Relaxed structures: P4/mmm MnGa(001) on I4mm Pb2ZrTiO6(100) [perovskite (110)]

6 cells of MnGa(001) on 1 of Pb2ZrTiO6(100), with [100] along [010]; the film is strained by +2.7% and −0.1% in the plane and −1.4% along its normal. The learned potential PET-MAD placed the film on the substrate, for up to three pairs of terminations. DFT then relaxed up to 6 Å on each side of the interface, with the rest of the substrate held and the rest of the film rigid, and the same atoms of each slab alone.

The interface (24 Ga, 24 Mn, 42 O, 14 Pb, 7 Ti and 7 Zr atoms), relaxed in r2SCAN+rVV10:
118
Lattice="5.683 0 0 0 8.287 0 0 0 48" pbc="T T F"
O 4.354 2.398 7.222
O 1.814 6.647 7.261
Pb 3.121 4.222 7.945
Pb 2.779 0.2 8.221
O 5.481 4.531 8.353
Zr 0.247 6.495 8.396
O 0.293 0.46 8.452
Ti 5.592 2.329 8.488
O 1.728 2.713 9.337
O 4.044 6.805 9.599
O 4.578 2.457 9.98
O 1.276 6.538 10.035
O 2.655 0.429 11.056
Zr 2.811 2.402 11.088
Ti 2.923 6.496 11.085
Pb 0.16 0.108 11.233
O 3.03 4.661 11.162
Pb 5.585 4.305 11.285
O 1.462 6.78 12.537
O 4.221 6.78 12.537
O 1.379 2.637 12.62
O 4.304 2.637 12.62
Pb 2.841 0.069 13.999
O 0 0.53 13.999
Ti 0 2.364 13.999
Pb 2.841 4.212 13.999
O 0 4.537 13.999
Zr 0 6.49 13.999
O 1.379 2.637 15.378
O 4.304 2.637 15.378
O 1.462 6.78 15.462
O 4.221 6.78 15.462
Pb 0 0.069 16.841
O 2.841 0.393 16.841
Zr 2.841 2.346 16.841
Pb 0 4.212 16.841
O 2.841 4.674 16.841
Ti 2.841 6.507 16.841
O 1.462 6.78 18.22
O 4.221 6.78 18.22
O 1.379 2.637 18.303
O 4.304 2.637 18.303
Pb 2.841 0.069 19.682
O 0 0.53 19.682
Ti 0 2.364 19.682
Pb 2.841 4.212 19.682
O 0 4.537 19.682
Zr 0 6.49 19.682
O 1.379 2.637 21.061
O 4.304 2.637 21.061
O 1.474 6.827 21.147
O 4.245 6.835 21.126
Pb 5.478 0.175 22.305
O 2.923 4.709 22.296
Pb 5.524 4.481 22.375
O 2.962 0.453 22.581
Zr 2.793 2.421 22.55
Ti 2.778 6.514 22.608
O 4.362 2.908 23.914
O 4.374 6.437 23.853
O 1.511 6.466 23.946
O 1.417 3.001 24.078
O 5.669 0.533 24.943
Ti 5.675 2.323 25.036
Zr 5.654 6.853 25.343
Pb 2.84 4.647 25.537
Pb 2.669 0.914 26.307
O 1.041 5.554 26.503
O 5.529 2.892 26.757
O 4.263 6.65 26.875
Mn 4.079 2.598 28.078
Mn 1.244 2.628 28.189
Mn 4.168 8.036 28.334
Mn 1.329 5.389 28.388
Mn 4.168 5.392 28.381
Mn 1.339 8.149 28.514
Ga 2.768 1.269 30.077
Ga 5.513 1.258 30.057
Ga 2.732 3.946 30.059
Ga 5.55 3.953 30.072
Ga 2.742 6.738 30.147
Ga 5.578 6.744 30.146
Mn 1.289 2.599 31.884
Mn 4.14 2.604 31.923
Mn 4.156 5.35 31.875
Mn 1.31 5.35 31.862
Mn 1.307 8.134 31.887
Mn 4.153 8.13 31.897
Ga 2.725 1.217 33.676
Ga 5.566 1.217 33.676
Ga 2.725 3.979 33.676
Ga 5.566 3.979 33.676
Ga 2.725 6.742 33.676
Ga 5.566 6.742 33.676
Mn 1.304 2.598 35.471
Mn 4.145 2.598 35.471
Mn 1.304 5.361 35.471
Mn 4.145 5.361 35.471
Mn 1.304 8.123 35.471
Mn 4.145 8.123 35.471
Ga 2.725 1.217 37.265
Ga 5.566 1.217 37.265
Ga 2.725 3.979 37.265
Ga 5.566 3.979 37.265
Ga 2.725 6.742 37.265
Ga 5.566 6.742 37.265
Mn 1.304 2.598 39.06
Mn 4.145 2.598 39.06
Mn 1.304 5.361 39.06
Mn 4.145 5.361 39.06
Mn 1.304 8.123 39.06
Mn 4.145 8.123 39.06
Ga 2.725 1.217 40.855
Ga 5.566 1.217 40.855
Ga 2.725 3.979 40.855
Ga 5.566 3.979 40.855
Ga 2.725 6.742 40.855
Ga 5.566 6.742 40.855

The strained slab of P4/mmm MnGa(001) alone (24 Ga and 24 Mn atoms), relaxed in r2SCAN+rVV10:
48
Lattice="5.683 0 0 0 8.287 0 0 0 25.6" pbc="T T F"
Mn 1.283 2.577 6.577
Mn 4.125 2.577 6.577
Mn 1.283 5.34 6.577
Mn 4.125 5.34 6.577
Mn 1.283 8.102 6.577
Mn 4.125 8.102 6.577
Ga 2.704 1.196 8.334
Ga 5.545 1.196 8.334
Ga 2.704 3.958 8.334
Ga 5.545 3.958 8.334
Ga 2.704 6.721 8.334
Ga 5.545 6.721 8.334
Mn 1.283 2.577 10.114
Mn 4.125 2.577 10.114
Mn 1.283 5.34 10.114
Mn 4.125 5.34 10.114
Mn 1.283 8.102 10.114
Mn 4.125 8.102 10.114
Ga 2.704 1.196 11.903
Ga 5.545 1.196 11.903
Ga 2.704 3.958 11.903
Ga 5.545 3.958 11.903
Ga 2.704 6.721 11.903
Ga 5.545 6.721 11.903
Mn 1.283 2.577 13.697
Mn 4.125 2.577 13.697
Mn 1.283 5.34 13.697
Mn 4.125 5.34 13.697
Mn 1.283 8.102 13.697
Mn 4.125 8.102 13.697
Ga 2.704 1.196 15.492
Ga 5.545 1.196 15.492
Ga 2.704 3.958 15.492
Ga 5.545 3.958 15.492
Ga 2.704 6.721 15.492
Ga 5.545 6.721 15.492
Mn 1.283 2.577 17.287
Mn 4.125 2.577 17.287
Mn 1.283 5.34 17.287
Mn 4.125 5.34 17.287
Mn 1.283 8.102 17.287
Mn 4.125 8.102 17.287
Ga 2.704 1.196 19.082
Ga 5.545 1.196 19.082
Ga 2.704 3.958 19.082
Ga 5.545 3.958 19.082
Ga 2.704 6.721 19.082
Ga 5.545 6.721 19.082
